Relaxed point defects in Al2AsP (I-42d)

Each is one defect in a periodic cell, named by the atoms that it adds and removes. Nearby atoms may have rearranged, and its site needn't be the most stable one. Unless it was free, the lattice is the bulk crystal's, which may come from another functional.

One interstitial H atom (Al16As8HP8, net moment 1 μB), relaxed in r2SCAN+rVV10 with the lattice free:
33
Lattice="5.5631 5.5766 0.0106 5.5719 -5.5854 -0.0034 -0.0204 16.729 -11.1031" pbc="T T T"
As 5.543 22.231 -11.085
Al 7.036 12.495 -9.752
Al 7.051 18.061 -9.782
Al 9.618 15.227 -9.692
Al 4.127 15.279 -9.743
P 2.795 11.143 -8.351
P 8.376 11.1 -8.367
As 5.595 13.902 -8.359
H 9.024 13.943 -8.45
As 5.669 8.305 -8.341
Al 4.182 6.88 -6.988
Al 1.411 9.789 -6.976
Al 4.196 12.465 -6.969
Al 7.003 9.813 -6.933
P 5.577 5.532 -5.592
As 2.8 8.33 -5.582
As 8.372 8.318 -5.568
P 5.576 11.122 -5.568
Al 4.261 4.143 -4.192
Al 1.352 6.939 -4.19
Al 6.906 6.917 -4.196
Al 4.247 9.713 -4.183
P 5.593 2.747 -2.808
As 2.804 5.538 -2.809
As 8.362 5.527 -2.804
P 5.578 8.312 -2.804
Al 6.976 -1.507 -1.443
Al 4.196 1.408 -1.438
Al 9.775 1.386 -1.404
Al 6.966 4.084 -1.402
P 2.789 2.733 -0.071
As 5.588 -0.05 -0.042
P 8.385 2.749 -0.04
